Relaxed structures: Si0.59375Ge0.40625/Si0.9375Sn0.0625 on Si0.9375Sn0.0625(001)

Each layer is strained to the substrate's lattice, and an alloy is one quasirandom cell.

Bulk Si0.59375Ge0.40625, strained in its (001) plane (13 Ge and 19 Si atoms), relaxed in r2SCAN+rVV10:
32
Lattice="7.7782 0 0 0 7.7782 0 0 0 11.0407" pbc="T T T"
Ge 0.014 0.026 0.716
Ge 0.01 3.864 0.722
Si 3.878 3.917 0.728
Ge 3.875 7.748 0.723
Si 1.941 0.003 2.125
Si 1.968 3.888 2.101
Si 5.81 3.91 2.071
Si 5.838 7.758 2.095
Si 1.924 5.827 3.435
Si 5.855 5.823 3.439
Si 1.955 1.952 3.456
Ge 5.823 1.955 3.462
Si 3.856 1.949 4.84
Si 0.032 1.975 4.814
Si 0.009 5.801 4.792
Ge 3.881 5.831 4.819
Si 3.875 0.025 6.18
Si 0.037 3.895 6.177
Si 3.854 3.865 6.199
Ge 0.013 7.771 6.157
Ge 5.837 3.884 7.528
Ge 1.97 0 7.609
Ge 5.807 0.004 7.557
Si 1.942 3.888 7.58
Si 1.925 1.976 8.966
Ge 5.856 1.953 8.987
Si 1.976 5.801 8.96
Ge 5.799 5.824 8.979
Si 0.03 1.95 10.348
Ge 0.032 5.83 10.339
Ge 3.859 1.977 10.375
Si 3.855 5.801 10.368

A superlattice of the two layers (18 Ge, 76 Si and 2 Sn atoms), relaxed in r2SCAN:
96
Lattice="7.7782 0 0 0 7.7782 0 0 0 33.0521" pbc="T T T"
Ge 0.001 3.903 0.687
Si 3.89 3.895 0.666
Ge 3.896 7.773 0.693
Ge 7.773 7.766 0.705
Si 5.804 3.916 2.049
Si 1.976 3.892 2.056
Si 1.946 7.777 2.092
Si 5.834 7.752 2.1
Si 1.952 1.955 3.424
Ge 5.827 1.961 3.45
Si 1.936 5.824 3.411
Si 5.844 5.817 3.437
Si 0.037 1.979 4.802
Si 3.852 1.952 4.824
Si 0.014 5.797 4.774
Ge 3.877 5.828 4.82
Ge 0.016 7.769 6.149
Si 3.872 0.029 6.176
Si 0.041 3.896 6.173
Si 3.85 3.861 6.199
Ge 5.838 3.884 7.531
Ge 1.971 0 7.615
Ge 5.807 0.005 7.559
Si 1.942 3.888 7.585
Si 1.925 1.978 8.978
Ge 5.857 1.954 9.001
Si 1.977 5.798 8.971
Ge 5.798 5.823 8.993
Si 0.033 1.952 10.367
Ge 3.856 1.981 10.399
Ge 0.036 5.828 10.36
Si 3.851 5.796 10.392
Ge 0.022 0.028 11.78
Ge 0.014 3.862 11.794
Si 3.874 3.918 11.81
Ge 3.868 7.747 11.788
Si 5.838 7.759 13.148
Si 1.941 0.004 13.209
Si 1.963 3.886 13.196
Si 5.815 3.909 13.151
Ge 5.824 1.94 14.533
Si 1.916 5.832 14.534
Si 5.862 5.838 14.505
Si 1.953 1.946 14.56
Si 0.015 1.943 15.916
Si 3.873 1.938 15.933
Ge 3.898 5.84 15.89
Si 7.769 5.834 15.9
Si 3.889 0.01 17.29
Si 3.9 3.879 17.266
Si 7.766 3.892 17.254
Si -0.001 7.775 17.268
Si 1.945 3.896 18.577
Si 5.832 3.889 18.632
Si 1.943 7.771 18.632
Si 5.834 7.777 18.635
Si 1.95 1.975 19.936
Si 5.826 1.945 19.985
Si 1.943 5.802 19.96
Si 5.831 5.832 19.998
Si 0.022 1.966 21.283
Si 3.864 1.965 21.33
Si 0.019 5.808 21.332
Si 3.866 5.81 21.338
Si 0.111 0.026 22.589
Si 3.769 0.001 22.635
Si 0.003 3.855 22.698
Si 3.886 3.885 22.74
Si 1.916 0.025 24.069
Sn 5.85 0.024 24.085
Si 1.921 3.868 24.079
Si 5.857 3.857 24.087
Si 1.828 5.836 25.375
Si 1.938 1.95 25.486
Si 5.96 5.708 25.489
Si 5.833 2.061 25.6
Si 0.022 1.967 26.897
Si 3.863 1.974 26.903
Si 0.034 5.811 26.891
Sn 3.864 5.816 26.891
Si 0.004 0.005 28.239
Si 3.89 0.121 28.335
Si 0.037 3.885 28.278
Si 3.861 3.777 28.386
Si 1.93 0.027 29.643
Si 5.853 0.025 29.637
Si 5.859 3.869 29.639
Si 1.924 3.866 29.698
Si 1.921 1.934 31.045
Si 5.861 1.947 31.017
Si 1.948 5.846 30.989
Si 5.832 5.835 30.973
Si 0 5.842 32.326
Si 3.892 5.819 32.34
Si 7.772 1.939 32.384
Si 3.898 1.96 32.357
